Relaxed structures from a DFT study of BH2 adsorbed on Mo(110) precovered with 8.0 O per nm²

They can include metastable forms and reference structures, such as a clean host or a free molecule. Learned potentials proposed many of the starting structures, and made any amorphous part.

A slab (BH2Mo64O9), relaxed in rev-vdW-DF2 with the first 32 atoms held:
76
Lattice="10.9074 0 0 -3.6358 10.2836 0 0 0 22.5" pbc="T T F"
Mo 0 0 6
Mo 2.727 0 6
Mo 5.454 0 6
Mo 8.181 0 6
Mo -0.909 2.571 6
Mo 1.818 2.571 6
Mo 4.545 2.571 6
Mo 7.272 2.571 6
Mo -1.818 5.142 6
Mo 0.909 5.142 6
Mo 3.636 5.142 6
Mo 6.363 5.142 6
Mo -2.727 7.713 6
Mo 0 7.713 6
Mo 2.727 7.713 6
Mo 5.454 7.713 6
Mo 0.909 1.285 8.226
Mo 3.636 1.285 8.226
Mo 6.363 1.285 8.226
Mo 9.089 1.285 8.226
Mo 0 3.856 8.226
Mo 2.727 3.856 8.226
Mo 5.454 3.856 8.226
Mo 8.181 3.856 8.226
Mo -0.909 6.427 8.226
Mo 1.818 6.427 8.226
Mo 4.545 6.427 8.226
Mo 7.272 6.427 8.226
Mo -1.818 8.998 8.226
Mo 0.909 8.998 8.226
Mo 3.636 8.998 8.226
Mo 6.363 8.998 8.226
Mo -0.908 2.57 10.412
Mo 1.82 2.577 10.413
Mo 4.542 2.576 10.419
Mo 7.271 2.573 10.406
Mo 2.711 7.712 10.448
Mo 0.003 0.019 10.48
Mo 2.73 0.006 10.508
Mo 5.457 0.015 10.476
Mo 8.188 0.007 10.495
Mo 0.905 5.136 10.51
Mo 3.626 5.144 10.491
Mo 6.358 5.141 10.506
Mo 9.093 5.124 10.473
Mo -0.007 7.714 10.482
Mo 5.458 7.721 10.489
Mo 8.175 7.721 10.467
Mo 0.822 1.315 12.662
Mo 3.527 1.333 12.676
Mo 8.996 1.299 12.665
Mo 6.266 1.359 12.662
Mo 0.102 3.812 12.674
Mo 2.823 3.847 12.669
Mo 5.551 3.847 12.679
Mo 8.269 3.813 12.654
Mo -1.005 6.432 12.73
Mo 7.269 6.438 12.683
Mo 1.776 6.492 12.71
Mo 4.42 6.511 12.703
Mo -1.798 8.922 12.69
Mo 0.977 8.989 12.741
Mo 3.6 8.985 12.652
Mo 6.433 8.956 12.805
O 2.152 0.319 13.819
O 7.616 0.289 13.811
O 4.923 0.426 13.838
O -1.282 4.721 13.845
O 1.473 4.83 13.83
O 4.182 4.813 13.842
O 6.939 4.789 13.834
O 10.367 0.339 13.857
O 5.902 7.373 13.886
B -0.008 7.714 14.189
H 0.526 8.619 14.815
H -0.546 6.848 14.857

A slab (BH2Mo64O9), relaxed in rev-vdW-DF2 with the first 32 atoms held:
76
Lattice="10.9074 0 0 -3.6358 10.2836 0 0 0 22.5" pbc="T T F"
Mo 0 0 6
Mo 2.727 0 6
Mo 5.454 0 6
Mo 8.181 0 6
Mo -0.909 2.571 6
Mo 1.818 2.571 6
Mo 4.545 2.571 6
Mo 7.272 2.571 6
Mo -1.818 5.142 6
Mo 0.909 5.142 6
Mo 3.636 5.142 6
Mo 6.363 5.142 6
Mo -2.727 7.713 6
Mo 0 7.713 6
Mo 2.727 7.713 6
Mo 5.454 7.713 6
Mo 0.909 1.285 8.226
Mo 3.636 1.285 8.226
Mo 6.363 1.285 8.226
Mo 9.089 1.285 8.226
Mo 0 3.856 8.226
Mo 2.727 3.856 8.226
Mo 5.454 3.856 8.226
Mo 8.181 3.856 8.226
Mo -0.909 6.427 8.226
Mo 1.818 6.427 8.226
Mo 4.545 6.427 8.226
Mo 7.272 6.427 8.226
Mo -1.818 8.998 8.226
Mo 0.909 8.998 8.226
Mo 3.636 8.998 8.226
Mo 6.363 8.998 8.226
Mo 4.549 2.566 10.449
Mo 9.985 2.584 10.442
Mo -1.816 5.134 10.433
Mo 2.691 7.72 10.445
Mo 8.175 7.722 10.423
Mo -0.003 0.013 10.457
Mo 5.447 0.018 10.492
Mo 8.161 0.013 10.49
Mo 1.785 2.587 10.457
Mo 7.287 2.567 10.478
Mo 0.887 5.16 10.476
Mo 3.614 5.152 10.498
Mo 6.358 5.155 10.504
Mo -0.002 7.72 10.463
Mo 5.437 7.732 10.494
Mo -0.903 10.279 10.495
Mo 0.892 1.32 12.592
Mo 8.171 3.852 12.649
Mo -1.031 6.487 12.61
Mo 9.111 1.258 12.723
Mo 3.559 1.359 12.685
Mo -0.036 3.876 12.726
Mo 2.749 3.897 12.668
Mo 5.411 3.857 12.664
Mo 7.275 6.375 12.69
Mo 1.724 6.505 12.705
Mo 4.377 6.554 12.727
Mo 6.406 8.926 12.689
Mo -1.876 9.015 12.699
Mo 0.968 9.016 12.7
Mo 3.599 8.989 12.667
Mo 6.298 1.425 12.818
O 2.165 0.37 13.829
O 4.114 4.849 13.848
O 6.831 4.761 13.836
O 1.386 4.851 13.84
O 4.968 9.851 13.832
O 4.957 0.4 13.862
O -0.358 2.212 13.879
O 7.765 2.248 13.886
O 5.926 7.323 13.859
B -0.115 7.67 14.152
H -0.673 6.593 14.534
H 0.245 8.396 15.051

A slab (BH2Mo64O9), relaxed in rev-vdW-DF2 with the first 32 atoms held:
76
Lattice="10.9074 0 0 -3.6358 10.2836 0 0 0 22.5" pbc="T T F"
Mo 0 0 6
Mo 2.727 0 6
Mo 5.454 0 6
Mo 8.181 0 6
Mo -0.909 2.571 6
Mo 1.818 2.571 6
Mo 4.545 2.571 6
Mo 7.272 2.571 6
Mo -1.818 5.142 6
Mo 0.909 5.142 6
Mo 3.636 5.142 6
Mo 6.363 5.142 6
Mo -2.727 7.713 6
Mo 0 7.713 6
Mo 2.727 7.713 6
Mo 5.454 7.713 6
Mo 0.909 1.285 8.226
Mo 3.636 1.285 8.226
Mo 6.363 1.285 8.226
Mo 9.089 1.285 8.226
Mo 0 3.856 8.226
Mo 2.727 3.856 8.226
Mo 5.454 3.856 8.226
Mo 8.181 3.856 8.226
Mo -0.909 6.427 8.226
Mo 1.818 6.427 8.226
Mo 4.545 6.427 8.226
Mo 7.272 6.427 8.226
Mo -1.818 8.998 8.226
Mo 0.909 8.998 8.226
Mo 3.636 8.998 8.226
Mo 6.363 8.998 8.226
Mo 0.005 0.007 10.44
Mo 1.802 2.57 10.434
Mo 4.547 2.567 10.441
Mo 7.284 2.573 10.45
Mo 9.976 2.586 10.414
Mo -2.719 7.716 10.445
Mo 2.735 -0.001 10.504
Mo 5.441 0.032 10.484
Mo 8.168 0.018 10.493
Mo -1.81 5.136 10.454
Mo 0.887 5.147 10.506
Mo 6.36 5.148 10.495
Mo 3.617 5.152 10.496
Mo -0.018 7.722 10.481
Mo 2.681 7.729 10.451
Mo 5.437 7.731 10.498
Mo 0.825 1.334 12.566
Mo 9.103 1.235 12.671
Mo 3.549 1.369 12.689
Mo 0.064 3.839 12.679
Mo 8.229 3.832 12.697
Mo 2.786 3.896 12.662
Mo 5.471 3.874 12.664
Mo 7.24 6.407 12.67
Mo -1.066 6.454 12.735
Mo 1.725 6.516 12.712
Mo 4.353 6.554 12.718
Mo 6.388 8.928 12.681
Mo -1.877 9.005 12.699
Mo 0.943 9.024 12.737
Mo 3.575 8.986 12.675
Mo 6.276 1.466 12.777
O 2.114 0.403 13.808
O 6.856 4.794 13.841
O 1.438 4.858 13.833
O 4.939 9.871 13.809
O 4.977 0.426 13.862
O 7.79 2.178 13.887
O -1.285 4.735 13.872
O 4.146 4.851 13.851
O 5.905 7.336 13.858
B -0.069 7.756 14.177
H -0.617 6.861 14.806
H 0.436 8.64 14.849

A slab (BH2Mo64O9), relaxed in rev-vdW-DF2 with the first 32 atoms held:
76
Lattice="10.9074 0 0 -3.6358 10.2836 0 0 0 22.5" pbc="T T F"
Mo 0 0 6
Mo 2.727 0 6
Mo 5.454 0 6
Mo 8.181 0 6
Mo -0.909 2.571 6
Mo 1.818 2.571 6
Mo 4.545 2.571 6
Mo 7.272 2.571 6
Mo -1.818 5.142 6
Mo 0.909 5.142 6
Mo 3.636 5.142 6
Mo 6.363 5.142 6
Mo -2.727 7.713 6
Mo 0 7.713 6
Mo 2.727 7.713 6
Mo 5.454 7.713 6
Mo 0.909 1.285 8.226
Mo 3.636 1.285 8.226
Mo 6.363 1.285 8.226
Mo 9.089 1.285 8.226
Mo 0 3.856 8.226
Mo 2.727 3.856 8.226
Mo 5.454 3.856 8.226
Mo 8.181 3.856 8.226
Mo -0.909 6.427 8.226
Mo 1.818 6.427 8.226
Mo 4.545 6.427 8.226
Mo 7.272 6.427 8.226
Mo -1.818 8.998 8.226
Mo 0.909 8.998 8.226
Mo 3.636 8.998 8.226
Mo 6.363 8.998 8.226
Mo 5.442 0.006 10.439
Mo 8.166 0.002 10.442
Mo 3.645 5.129 10.448
Mo -1.814 5.154 10.443
Mo -0.894 10.264 10.445
Mo 7.272 10.276 10.429
Mo 1.818 2.555 10.504
Mo 4.549 2.562 10.487
Mo 7.258 2.581 10.484
Mo 9.987 2.561 10.484
Mo 0.891 5.14 10.457
Mo 6.357 5.133 10.485
Mo -2.72 7.712 10.494
Mo -0.016 7.727 10.486
Mo 2.71 7.744 10.451
Mo 5.476 7.698 10.496
Mo 3.651 1.28 12.646
Mo 8.17 3.865 12.641
Mo 1.873 6.383 12.595
Mo 3.613 9.02 12.571
Mo 0.978 1.248 12.689
Mo 6.413 1.297 12.712
Mo 9.181 1.252 12.682
Mo -0.101 3.877 12.702
Mo 2.658 3.916 12.69
Mo 7.356 6.328 12.7
Mo -0.888 6.36 12.705
Mo 4.483 6.476 12.692
Mo -1.884 9.011 12.669
Mo 6.301 9.034 12.684
Mo 5.347 3.898 12.813
Mo 0.872 9.056 12.81
O 2.351 2.266 13.832
O 7.838 2.287 13.84
O -0.5 8.012 13.837
O 7.655 8.044 13.826
O 4.888 8.104 13.834
O -0.37 2.225 13.854
O 5.015 2.241 13.867
O 5.846 5.498 13.877
O 2.338 9.893 13.877
B 0.971 5.221 14.181
H 1.541 6.315 14.511
H 0.632 4.57 15.14

A slab (Mo64O9), relaxed in rev-vdW-DF2 with the first 32 atoms held:
73
Lattice="10.9074 0 0 -3.6358 10.2836 0 0 0 22.5" pbc="T T F"
Mo 0 0 6
Mo 2.727 0 6
Mo 5.454 0 6
Mo 8.181 0 6
Mo -0.909 2.571 6
Mo 1.818 2.571 6
Mo 4.545 2.571 6
Mo 7.272 2.571 6
Mo -1.818 5.142 6
Mo 0.909 5.142 6
Mo 3.636 5.142 6
Mo 6.363 5.142 6
Mo -2.727 7.713 6
Mo 0 7.713 6
Mo 2.727 7.713 6
Mo 5.454 7.713 6
Mo 0.909 1.285 8.226
Mo 3.636 1.285 8.226
Mo 6.363 1.285 8.226
Mo 9.089 1.285 8.226
Mo 0 3.856 8.226
Mo 2.727 3.856 8.226
Mo 5.454 3.856 8.226
Mo 8.181 3.856 8.226
Mo -0.909 6.427 8.226
Mo 1.818 6.427 8.226
Mo 4.545 6.427 8.226
Mo 7.272 6.427 8.226
Mo -1.818 8.998 8.226
Mo 0.909 8.998 8.226
Mo 3.636 8.998 8.226
Mo 6.363 8.998 8.226
Mo -0.905 2.571 10.419
Mo 1.82 2.577 10.42
Mo 4.538 2.574 10.429
Mo 7.269 2.572 10.424
Mo 2.714 7.708 10.436
Mo -0.004 0.025 10.477
Mo 2.719 0.015 10.492
Mo 5.446 0.01 10.493
Mo 8.183 0.009 10.498
Mo -1.807 5.128 10.487
Mo 0.916 5.127 10.499
Mo 3.631 5.141 10.49
Mo 6.363 5.14 10.51
Mo -2.732 7.726 10.455
Mo -0.005 7.709 10.458
Mo 5.459 7.719 10.487
Mo 0.807 1.314 12.669
Mo 3.526 1.331 12.69
Mo 8.992 1.307 12.674
Mo 6.249 1.357 12.693
Mo 0.104 3.813 12.689
Mo 2.833 3.84 12.679
Mo 5.559 3.845 12.69
Mo 8.281 3.821 12.678
Mo -0.999 6.466 12.664
Mo 1.788 6.492 12.688
Mo 4.422 6.533 12.699
Mo 7.285 6.452 12.686
Mo -1.787 8.935 12.655
Mo 0.967 8.95 12.663
Mo 3.595 8.992 12.656
Mo 6.404 8.944 12.779
O 2.172 0.28 13.81
O 4.894 0.307 13.821
O 7.614 0.292 13.823
O -1.252 4.832 13.83
O 4.184 4.817 13.838
O 6.948 4.798 13.841
O 1.448 4.879 13.821
O 10.36 0.326 13.851
O 5.915 7.357 13.889
